Relaxed surfaces of BaSnAs2 (I4/mcm)

Miller indices refer to the conventional cell with roughly a = 8.1 Å, c = 7.2 Å. A slab's termination, or an adsorbate's site, needn't be the most stable one. Unless it was free, the lattice is the bulk crystal's, which may come from another functional.

A (110) slab (16 As, 8 Ba and 8 Sn atoms), relaxed in r2SCAN+rVV10:
32
Lattice="7.0592 0 0 0 11.2873 0 0 0 27.0873" pbc="T T F"
Ba 5.294 0 8.368
Ba 5.294 5.644 8.368
As 6.874 2.822 8.696
As 3.715 8.466 8.696
Sn 1.633 2.822 10.608
Sn 1.897 8.466 10.608
As 3.404 0.852 10.725
As 3.404 4.791 10.725
As 0.126 6.496 10.725
As 0.126 10.435 10.725
Sn 5.19 2.822 10.807
Sn 5.399 8.466 10.807
As 7.052 2.822 12.703
As 3.537 8.466 12.703
Ba 5.294 0 13.489
Ba 5.294 5.644 13.489
Ba 1.765 0 13.599
Ba 1.765 5.644 13.599
As 3.522 2.822 14.385
As 0.007 8.466 14.385
Sn 1.66 2.822 16.281
Sn 1.869 8.466 16.281
As 6.933 0.852 16.362
As 6.933 4.791 16.362
As 3.656 6.496 16.362
As 3.656 10.435 16.362
Sn 5.162 2.822 16.479
Sn 5.427 8.466 16.479
As 3.344 2.822 18.392
As 0.185 8.466 18.392
Ba 1.765 0 18.719
Ba 1.765 5.644 18.719

A (110) slab with As4Sn4 beyond the crystal's formula (20 As, 8 Ba and 12 Sn atoms), relaxed in r2SCAN+rVV10:
40
Lattice="7.0592 0 0 0 11.2873 0 0 0 31.0848" pbc="T T F"
As 3.53 4.774 8.335
As 0 6.513 8.335
Sn 1.857 3.109 9.726
Sn 5.203 3.109 9.726
Sn 1.673 8.178 9.726
Sn 5.386 8.178 9.726
As 0 5.021 10.226
As 3.53 6.266 10.226
As 3.53 2.752 11.891
As 0 8.535 11.891
Ba 1.765 0 12.706
Ba 5.294 0 12.706
Ba 1.765 5.644 12.889
Ba 5.294 5.644 12.889
As 0 2.775 13.526
As 3.53 8.512 13.526
As 3.53 0.724 15.542
Sn 1.763 2.721 15.542
Sn 5.296 2.721 15.542
As 3.53 4.705 15.542
As 0 6.583 15.542
Sn 1.767 8.567 15.542
Sn 5.293 8.567 15.542
As 0 10.563 15.542
As 0 2.775 17.559
As 3.53 8.512 17.559
Ba 1.765 5.644 18.196
Ba 5.294 5.644 18.196
Ba 1.765 0 18.378
Ba 5.294 0 18.378
As 3.53 2.752 19.194
As 0 8.535 19.194
As 0 5.021 20.859
As 3.53 6.266 20.859
Sn 1.857 3.109 21.359
Sn 5.203 3.109 21.359
Sn 1.673 8.178 21.359
Sn 5.386 8.178 21.359
As 3.53 4.774 22.75
As 0 6.513 22.75

A (110) slab with N added as an adsorbate (16 As, 8 Ba, 1 N and 8 Sn atoms, net moment 1 μB), relaxed in RPBE with the first 20 atoms held:
33
Lattice="7.2464 0 0 0 11.5621 0 0 0 27.3621" pbc="T T F"
Ba 1.812 0 7.198
Ba 1.812 5.781 7.198
As 0.232 2.891 7.457
As 3.391 8.672 7.457
Sn 5.588 2.891 9.397
Sn 5.282 8.672 9.397
As 3.759 0.888 9.553
Sn 1.932 2.891 9.624
As 3.759 4.893 9.553
As 7.111 6.669 9.553
Sn 1.691 8.672 9.624
As 7.111 10.675 9.553
As 0.01 2.891 11.538
As 3.613 8.672 11.538
Ba 1.812 0 12.381
Ba 1.812 5.781 12.381
Ba 5.435 0 12.481
Ba 5.435 5.781 12.481
As 3.633 2.891 13.324
As 7.236 8.672 13.324
As 0.031 0.845 15.157
Sn 5.517 2.897 15.239
As 0.052 4.929 15.154
Sn 1.766 2.874 15.33
Sn 5.364 8.675 15.263
As 3.561 6.658 15.373
Sn 1.737 8.67 15.432
As 3.553 10.685 15.358
N 2.413 2.857 17.323
As 7.132 8.69 17.398
As 4.157 2.915 17.72
Ba 5.677 5.846 17.689
Ba 5.63 11.512 17.688

A (110) slab with N added as an adsorbate (16 As, 8 Ba, 1 N and 8 Sn atoms), relaxed in RPBE with the first 20 atoms held:
33
Lattice="7.2464 0 0 0 11.5621 0 0 0 27.3621" pbc="T T F"
Ba 1.812 0 7.198
Ba 1.812 5.781 7.198
As 0.232 2.891 7.457
As 3.391 8.672 7.457
Sn 5.588 2.891 9.397
Sn 5.282 8.672 9.397
As 3.759 0.888 9.553
Sn 1.932 2.891 9.624
As 3.759 4.893 9.553
As 7.111 6.669 9.553
Sn 1.691 8.672 9.624
As 7.111 10.675 9.553
As 0.01 2.891 11.538
As 3.613 8.672 11.538
Ba 1.812 0 12.381
Ba 1.812 5.781 12.381
Ba 5.435 0 12.481
Ba 5.435 5.781 12.481
As 3.633 2.891 13.324
As 7.236 8.672 13.324
As 3.528 6.688 15.153
As 3.565 10.773 15.227
As 0.114 0.875 15.295
Sn 5.532 2.866 15.262
Sn 5.331 8.708 15.266
As 0.09 4.9 15.355
Sn 1.796 8.755 15.386
Sn 1.926 2.886 15.455
As 3.813 2.842 17.393
Ba 5.21 5.729 17.649
As 7.189 8.452 17.649
Ba 5.483 11.479 17.82
N 6.953 9.677 18.834

A (110) slab with N added as an adsorbate (16 As, 8 Ba, 1 N and 8 Sn atoms), relaxed in RPBE with the first 20 atoms held:
33
Lattice="7.2464 0 0 0 11.5621 0 0 0 27.3621" pbc="T T F"
Ba 1.812 0 7.198
Ba 1.812 5.781 7.198
As 0.232 2.891 7.457
As 3.391 8.672 7.457
Sn 5.588 2.891 9.397
Sn 5.282 8.672 9.397
As 3.759 0.888 9.553
Sn 1.932 2.891 9.624
As 3.759 4.893 9.553
As 7.111 6.669 9.553
Sn 1.691 8.672 9.624
As 7.111 10.675 9.553
As 0.01 2.891 11.538
As 3.613 8.672 11.538
Ba 1.812 0 12.381
Ba 1.812 5.781 12.381
Ba 5.435 0 12.481
Ba 5.435 5.781 12.481
As 3.633 2.891 13.324
As 7.236 8.672 13.324
As 3.725 10.826 14.961
Sn 5.277 8.621 15.147
Sn 5.481 2.8 15.285
As 0.063 4.836 15.294
As 3.373 6.716 15.284
As 7.233 0.787 15.423
Sn 1.848 2.794 15.423
Sn 1.458 8.679 15.723
N 2.591 10.348 16.351
As 3.725 2.887 17.374
As 6.661 8.648 17.49
Ba 5.312 5.711 17.65
Ba 4.625 11.31 17.79

A (110) slab with N added as an adsorbate (16 As, 8 Ba, 1 N and 8 Sn atoms, net moment 0.8 μB), relaxed in RPBE with the first 20 atoms held:
33
Lattice="7.2464 0 0 0 11.5621 0 0 0 27.3621" pbc="T T F"
Ba 1.812 0 7.198
Ba 1.812 5.781 7.198
As 0.232 2.891 7.457
As 3.391 8.672 7.457
Sn 5.588 2.891 9.397
Sn 5.282 8.672 9.397
As 3.759 0.888 9.553
Sn 1.932 2.891 9.624
As 3.759 4.893 9.553
As 7.111 6.669 9.553
Sn 1.691 8.672 9.624
As 7.111 10.675 9.553
As 0.01 2.891 11.538
As 3.613 8.672 11.538
Ba 1.812 0 12.381
Ba 1.812 5.781 12.381
Ba 5.435 0 12.481
Ba 5.435 5.781 12.481
As 3.633 2.891 13.324
As 7.236 8.672 13.324
As 0.118 0.891 15.187
Sn 5.559 2.898 15.218
As 0.044 4.97 15.269
As 3.515 6.654 15.314
Sn 5.346 8.645 15.268
Sn 1.831 2.973 15.385
As 3.549 10.68 15.373
Sn 1.705 8.671 15.452
As 7.073 8.613 17.399
As 3.727 2.653 17.54
Ba 5.683 11.496 17.676
Ba 5.388 5.734 17.855
N 4.011 3.822 18.787

A (110) slab with N added as an adsorbate (16 As, 8 Ba, 1 N and 8 Sn atoms, net moment 1 μB), relaxed in RPBE with the first 20 atoms held:
33
Lattice="7.2464 0 0 0 11.5621 0 0 0 27.3621" pbc="T T F"
Ba 1.812 0 7.198
Ba 1.812 5.781 7.198
As 0.232 2.891 7.457
As 3.391 8.672 7.457
Sn 5.588 2.891 9.397
Sn 5.282 8.672 9.397
As 3.759 0.888 9.553
Sn 1.932 2.891 9.624
As 3.759 4.893 9.553
As 7.111 6.669 9.553
Sn 1.691 8.672 9.624
As 7.111 10.675 9.553
As 0.01 2.891 11.538
As 3.613 8.672 11.538
Ba 1.812 0 12.381
Ba 1.812 5.781 12.381
Ba 5.435 0 12.481
Ba 5.435 5.781 12.481
As 3.633 2.891 13.324
As 7.236 8.672 13.324
As 0.116 1.042 15.298
Sn 5.581 3.123 15.26
As 3.916 6.188 15.325
Sn 5.279 8.557 15.26
As 3.414 10.475 15.348
As 0.637 5.32 15.415
Sn 2.032 2.946 15.488
N 2.141 6.67 15.476
Sn 1.42 8.718 15.571
As 3.818 2.934 17.492
As 6.84 8.688 17.515
Ba 5.387 0.085 17.61
Ba 5.861 5.517 17.834

A (110) slab (16 As, 8 Ba and 8 Sn atoms), relaxed in RPBE with the first 20 atoms held:
32
Lattice="7.2464 0 0 0 11.5621 0 0 0 27.3621" pbc="T T F"
Ba 1.812 0 7.198
Ba 1.812 5.781 7.198
As 0.232 2.891 7.457
As 3.391 8.672 7.457
Sn 5.588 2.891 9.397
Sn 5.282 8.672 9.397
As 3.759 0.888 9.553
Sn 1.932 2.891 9.624
As 3.759 4.893 9.553
As 7.111 6.669 9.553
Sn 1.691 8.672 9.624
As 7.111 10.675 9.553
As 0.01 2.891 11.538
As 3.613 8.672 11.538
Ba 1.812 0 12.381
Ba 1.812 5.781 12.381
Ba 5.435 0 12.481
Ba 5.435 5.781 12.481
As 3.633 2.891 13.324
As 7.236 8.672 13.324
Sn 5.545 2.895 15.245
Sn 5.31 8.677 15.234
As 0.13 0.893 15.307
As 0.13 4.896 15.298
As 3.478 6.677 15.302
As 3.478 10.676 15.299
Sn 1.957 2.895 15.46
Sn 1.656 8.677 15.461
As 3.837 2.904 17.412
As 7.013 8.687 17.399
Ba 5.419 0.005 17.654
Ba 5.437 5.792 17.651

A (001) slab (12 As, 6 Ba and 6 Sn atoms), relaxed in r2SCAN+rVV10:
24
Lattice="7.9814 0 0 0 7.9814 0 0 0 26.3889" pbc="T T F"
As 3.098 0.893 7.683
As 4.883 7.089 7.683
Ba 0 0 9.333
Ba 3.991 3.991 9.333
Sn 0 3.991 9.709
Sn 3.991 0 9.938
As 5.488 1.498 11.435
As 1.423 2.567 11.413
As 6.558 5.414 11.413
As 2.493 6.484 11.435
Ba 0 0 13.194
Sn 3.991 0 13.194
Sn 0 3.991 13.194
Ba 3.991 3.991 13.194
As 2.493 1.498 14.954
As 6.558 2.567 14.976
As 1.423 5.414 14.976
As 5.488 6.484 14.954
Sn 3.991 0 16.451
Sn 0 3.991 16.68
Ba 0 0 17.056
Ba 3.991 3.991 17.056
As 4.883 0.893 18.706
As 3.098 7.089 18.706

A (411) slab (24 As, 12 Ba and 12 Sn atoms), relaxed in r2SCAN+rVV10:
48
Lattice="10.6553 0 0 -4.026 11.3034 0 0 0 27.1177" pbc="T T F"
As 5.491 11.161 7.925
As -0.65 10.676 8.104
Ba 3.773 2.925 8.546
Sn 9.251 2.217 8.898
Sn 1.151 0.067 9.304
Ba 6.291 0.193 9.488
As 7.143 3.389 9.538
As -0.383 6.344 9.632
As 0.928 2.686 9.921
As 4.078 5.777 10.033
Sn -0.527 8.939 10.125
Ba 4.787 9.085 10.527
Ba 7.214 6.432 11.145
Sn 1.749 6.49 11.131
As -2.739 9.761 11.42
As 4.186 1.562 11.622
As 1.676 9.105 11.673
As 8.704 0.735 11.96
Ba -1.175 4.059 12.204
Sn 4.156 4.169 12.167
Sn 6.465 1.633 13.048
Ba 1.133 1.563 13.166
As 1.919 4.937 13.327
As 4.927 7.728 13.534
As 6.379 4.264 13.584
As -1.269 7.055 13.79
Ba -0.482 10.429 13.951
Sn 4.841 10.359 14.07
Ba 1.826 7.932 14.913
Sn 7.151 7.823 14.95
As 2.602 11.256 15.158
As -1.025 2.886 15.445
As -3.535 10.43 15.496
As 3.39 2.23 15.698
Sn -1.099 5.502 15.987
Ba 4.092 5.56 15.973
Ba 6.519 2.907 16.59
Sn 1.178 3.053 16.993
As 7.228 6.215 17.085
As -0.277 9.306 17.196
As 1.034 5.648 17.486
Ba 9.041 0.496 17.63
As 4.163 8.602 17.58
Sn 3.525 0.621 17.814
Sn 2.055 9.774 18.219
Ba -3.122 9.067 18.572
As 1.301 1.316 19.014
As 5.815 0.831 19.192

A (314) slab (32 As, 16 Ba and 16 Sn atoms), relaxed in r2SCAN+rVV10 with the first 22 atoms held:
64
Lattice="6.6565 0 0 2.9134 23.3546 0 0 0 27.3705" pbc="T T F"
As 6.136 5.1 11.727
As 4.441 1.306 11.817
Sn 0.415 1.194 12.239
Sn 5.2 12.871 12.239
As 7.83 12.759 12.661
As 6.136 8.964 12.751
Ba 2.807 9.76 12.962
Ba 7.592 21.437 12.962
As 4.264 22.233 13.173
As 2.569 18.438 13.263
Sn 7.071 6.649 13.685
Sn 5.2 18.326 13.685
As 3.045 6.537 14.107
As 1.351 2.742 14.197
Ba 4.679 3.538 14.408
Ba 2.807 15.215 14.408
As 6.136 16.011 14.619
As 4.441 12.216 14.71
Sn 2.286 0.427 15.132
Sn 7.071 12.104 15.132
As 4.917 0.315 15.553
As 6.136 19.875 15.644
As 4.12 4.449 8.292
As 4.152 6.863 8.447
Ba 5.531 16.664 8.536
Ba 0.687 5.133 8.62
Sn 7.488 19.641 8.697
As 7.372 13.703 8.889
As 2.38 17.488 8.866
Sn 5.127 1.824 9.239
Sn 3.061 13.534 9.667
As 1.106 1.989 9.783
Ba 7.389 10.566 9.902
As 9.025 21.402 9.877
Ba 5.507 22.496 9.937
As 4.209 11.293 10.289
As 2.489 7.47 10.372
Sn 3.304 19.103 10.782
Sn 5.105 7.361 10.918
As 5.923 18.945 11.104
As 4.282 15.203 11.286
Ba 2.83 4.262 11.461
Ba 7.581 16.007 11.479
Ba 4.69 8.968 15.891
Ba 2.784 20.714 15.909
As 1.332 9.773 16.085
As 6.348 6.03 16.267
Sn 7.166 17.615 16.453
Sn 2.311 5.873 16.588
As 3.126 17.505 16.998
As 8.063 13.682 17.081
Ba 6.765 2.479 17.434
As 3.246 3.573 17.493
Ba 4.883 14.409 17.468
As 4.509 22.986 17.588
Sn 2.554 11.441 17.704
Sn 7.145 23.152 18.131
As 3.234 7.487 18.505
As 4.899 11.272 18.481
Sn 4.784 5.335 18.674
Ba 4.927 19.843 18.75
Ba 6.74 8.311 18.835
As 8.12 18.113 18.923
As 8.151 20.526 19.079

A (323) slab (28 As, 14 Ba and 14 Sn atoms), relaxed in r2SCAN+rVV10:
56
Lattice="10.6553 0 0 -0.6508 13.0878 0 0 0 26.7166" pbc="T T F"
As 4.834 0.527 7.973
As 2.652 7.439 8.148
Ba 2.396 2.591 8.172
Sn 7.383 0.979 8.459
As 4.011 5.295 8.697
Ba 4.282 10.473 8.79
As 1.069 11.874 9.029
Sn 9.644 10.564 9.357
As 10.291 4.201 9.514
Ba 7.339 5.736 9.6
As 7.267 11.522 9.75
Sn 1.677 5.831 9.863
As 9.327 8.223 10.43
Sn 4.787 0.978 10.576
Ba 10.286 1.039 10.569
As 7.005 2.419 10.744
As 4.969 7.935 11.167
Ba 1.914 9.29 11.292
As 2.571 2.141 11.507
Sn 7.151 9.362 11.462
Ba 4.762 4.686 12.04
As 4.06 11.825 12.003
Sn 10.155 4.582 12.19
As 1.666 6.078 12.484
As -0.407 11.499 12.627
Sn 1.812 12.95 12.905
Ba 7.144 13.015 12.906
As 7.908 5.775 12.976
As 10.027 2.418 13.741
Sn 4.817 8.33 13.811
Ba 10.14 8.266 13.81
As 7.036 9.781 14.089
As 5.614 2.114 14.233
Sn 7.78 3.611 14.526
Ba 2.518 3.507 14.676
As 2.569 9.456 14.714
As 4.709 6.052 15.21
Sn -0.521 11.919 15.254
Ba 4.715 11.991 15.425
As 2.311 0.258 15.55
As 0.275 5.774 15.972
Sn 2.493 7.215 16.141
Ba 7.649 7.154 16.147
As 7.957 13.058 16.286
Sn 5.603 2.362 16.853
As 10.018 9.758 16.967
Ba -0.059 2.456 17.116
As 7.644 3.992 17.202
Sn 7.64 10.717 17.359
As 5.56 9.406 17.687
Ba 2.348 10.808 17.926
As 3.269 2.897 18.02
Sn -0.103 7.214 18.258
Ba 4.884 5.602 18.545
As 4.628 0.754 18.568
As 2.446 7.665 18.743

A (112) slab (16 As, 8 Ba and 8 Sn atoms), relaxed in r2SCAN+rVV10 with the first 12 atoms held:
32
Lattice="6.6565 0 0 0 11.2873 0 0 0 27.3338" pbc="T T F"
Ba 4.679 0 12.389
As 1.351 0.823 12.389
As 1.351 4.821 12.389
Ba 4.679 5.644 12.389
As 6.313 8.466 13.449
Sn 2.286 2.822 13.885
Sn 2.286 8.466 13.885
As 4.917 2.822 14.322
Ba 6.551 0 15.381
Ba 6.551 5.644 15.381
As 3.222 6.467 15.381
As 3.222 10.464 15.381
Sn 5.285 2.822 7.979
As 1.182 2.822 8.409
Sn 4.55 8.466 8.757
Ba 2.544 0.086 9.275
Ba 2.544 5.558 9.275
As 6.082 6.447 9.458
As 6.082 10.484 9.458
As 4.426 2.822 10.486
Sn 0.386 2.822 10.927
Sn 0.379 8.466 10.894
As 3.004 8.466 11.249
As 1.489 2.822 16.416
Sn 4.117 2.822 16.753
Sn 3.912 8.466 17.084
As 0.158 8.466 17.212
Ba 1.981 0.316 18.526
Ba 1.981 5.328 18.526
As 5.181 1.516 18.732
As 5.181 4.127 18.732
As 1.92 8.466 18.98
